Relaxed structures: In0.1875Al0.5Ga0.3125N/GaN on ZnO(0001)

Each layer is strained to the substrate's lattice, and an alloy is one quasirandom cell.

A superlattice of the two layers (Al14Ga30In4N48), relaxed in r2SCAN:
96
Lattice="6.456 0 0 -3.228 5.5911 0 0 0 30.9565" pbc="T T T"
N 1.625 0.944 0.702
N 4.834 0.938 0.711
N 0.007 3.736 0.75
N 3.225 3.725 0.71
Al -1.632 4.68 1.244
Al 0.003 1.845 1.251
Al 3.229 1.868 1.285
Al 1.638 4.679 1.282
N -0.029 1.737 3.12
N -1.745 4.71 3.107
N 3.258 1.886 3.198
N 1.74 4.741 3.182
Ga 1.597 0.925 3.809
Al 4.857 0.952 3.788
In -0.021 3.729 3.796
Al 3.248 3.743 3.772
N 4.886 1.069 5.699
N 3.371 3.713 5.669
N 1.573 0.907 5.803
N -0.134 3.667 5.917
Ga 3.226 1.889 6.345
Al 0.001 1.873 6.411
Al -1.629 4.655 6.436
In 1.642 4.664 6.425
N 0.087 1.909 8.31
N 3.122 1.93 8.309
N -1.633 4.659 8.376
N 1.608 4.554 8.542
Ga 1.608 0.943 9.023
In 4.825 0.974 9.083
Ga -0.022 3.705 9.07
Ga 3.231 3.708 9.082
N 1.618 0.932 11.027
N -0.013 3.709 11.085
N 3.233 3.7 11.056
N 4.828 0.934 11.206
Al 1.631 4.648 11.636
Al -1.637 4.661 11.609
Al 0.005 1.838 11.65
Al 3.216 1.862 11.68
N -0.022 1.731 13.522
N -1.748 4.69 13.492
N 1.74 4.711 13.527
N 3.253 1.882 13.59
Al 4.854 0.913 14.146
Ga 1.605 0.917 14.186
In -0.006 3.726 14.192
Al 3.226 3.735 14.168
N 4.846 0.923 16.079
N 3.232 3.725 16.091
N 1.615 0.921 16.155
N 0 3.721 16.315
Ga 3.24 1.86 16.749
Ga -0.007 1.834 16.801
Ga -1.634 4.657 16.81
Ga 1.638 4.667 16.79
N 3.234 1.86 18.729
N -0.001 1.844 18.761
N -1.624 4.657 18.767
N 1.629 4.661 18.754
Ga 1.621 0.929 19.375
Ga 4.841 0.927 19.383
Ga 0.004 3.722 19.351
Ga 3.229 3.717 19.382
N 1.62 0.93 21.339
N 4.841 0.929 21.344
N 0.003 3.723 21.325
N 3.229 3.72 21.344
Ga 0.003 1.862 21.955
Ga 3.23 1.859 21.968
Ga -1.609 4.654 21.954
Ga 1.613 4.653 21.958
N 0.002 1.863 23.921
N 3.23 1.862 23.93
N -1.611 4.657 23.92
N 1.615 4.657 23.923
Ga 1.614 0.929 24.544
Ga 4.846 0.93 24.543
Ga 0.001 3.726 24.544
Ga 3.23 3.728 24.543
N 1.614 0.932 26.509
N 4.845 0.932 26.506
N 0.001 3.728 26.507
N 3.23 3.73 26.507
Ga 0.001 1.866 27.128
Ga 3.23 1.865 27.118
Ga -1.612 4.659 27.13
Ga 1.614 4.66 27.126
N 0 1.87 29.093
N 3.231 1.868 29.075
N -1.611 4.661 29.094
N 1.613 4.662 29.088
Ga 1.621 0.94 29.701
Ga 4.838 0.936 29.706
Ga 0.005 3.733 29.722
Ga 3.225 3.725 29.705

A superlattice of the two layers (Al12Ga31In5N48), relaxed in r2SCAN:
96
Lattice="6.456 0 0 -3.228 5.5911 0 0 0 30.9565" pbc="T T T"
N -0.028 1.733 0.601
N -1.746 4.71 0.587
N 3.259 1.885 0.686
N 1.743 4.741 0.67
Al 3.25 3.74 1.243
Ga 1.6 0.924 1.278
Al 4.857 0.951 1.258
In -0.02 3.727 1.257
N 3.376 3.713 3.132
N 4.889 1.072 3.162
N 1.575 0.907 3.267
N -0.13 3.668 3.376
Ga 3.229 1.891 3.804
Al 0.004 1.875 3.869
Al -1.625 4.656 3.894
In 1.646 4.665 3.877
N 0.088 1.913 5.761
N 3.125 1.934 5.76
N -1.631 4.661 5.826
N 1.612 4.557 5.989
Ga 1.612 0.946 6.462
In 4.827 0.976 6.526
Ga -0.017 3.709 6.512
Ga 3.234 3.712 6.529
N 1.624 0.936 8.45
N -0.006 3.714 8.519
N 3.237 3.704 8.496
N 4.833 0.936 8.645
Al -1.629 4.67 9.03
Al 0.017 1.84 9.071
Al 3.216 1.862 9.106
Al 1.636 4.651 9.079
N -0.004 1.732 10.929
N -1.74 4.706 10.9
N 3.248 1.881 11.004
N 1.744 4.716 10.976
Al 4.863 0.941 11.549
Ga 1.606 0.919 11.624
In -0.019 3.721 11.601
Al 3.252 3.731 11.572
N 4.893 1.064 13.452
N 3.376 3.7 13.464
N 1.583 0.906 13.611
N -0.12 3.655 13.719
Ga 3.256 1.873 14.145
Al -0.012 1.853 14.201
Al -1.623 4.648 14.211
In 1.652 4.678 14.203
N -0.01 1.842 16.11
N 3.233 1.862 16.13
N -1.634 4.655 16.115
N 1.616 4.656 16.32
Ga 1.609 0.926 16.752
Ga 4.84 0.946 16.812
Ga -0.027 3.707 16.773
Ga 3.242 3.712 16.812
N 1.613 0.928 18.722
N -0.014 3.715 18.735
N 4.839 0.94 18.76
N 3.236 3.715 18.76
Ga 1.608 4.652 19.338
Ga 0.002 1.86 19.359
Ga 3.222 1.856 19.368
Ga -1.613 4.658 19.358
N 0.002 1.861 21.315
N 3.223 1.859 21.321
N -1.614 4.659 21.314
N 1.611 4.656 21.303
Ga 1.611 0.928 21.933
Ga 4.842 0.927 21.923
Ga 0 3.726 21.925
Ga 3.225 3.727 21.923
N 1.612 0.93 23.889
N 4.843 0.93 23.882
N -0.001 3.727 23.883
N 3.227 3.729 23.882
Ga -0.002 1.865 24.5
Ga 3.229 1.864 24.491
Ga -1.614 4.657 24.5
Ga 1.612 4.658 24.498
N 3.23 1.866 26.443
N -0.002 1.868 26.459
N -1.612 4.658 26.461
N 1.612 4.66 26.456
Ga 1.62 0.938 27.058
Ga 4.837 0.933 27.065
Ga 0.004 3.731 27.084
Ga 3.225 3.724 27.065
N 1.626 0.944 29.008
N 4.833 0.935 29.017
N 3.223 3.721 29.017
N 0.008 3.733 29.058
Ga 0.003 1.843 29.622
Ga -1.633 4.677 29.614
Ga 3.228 1.866 29.66
Ga 1.637 4.676 29.657
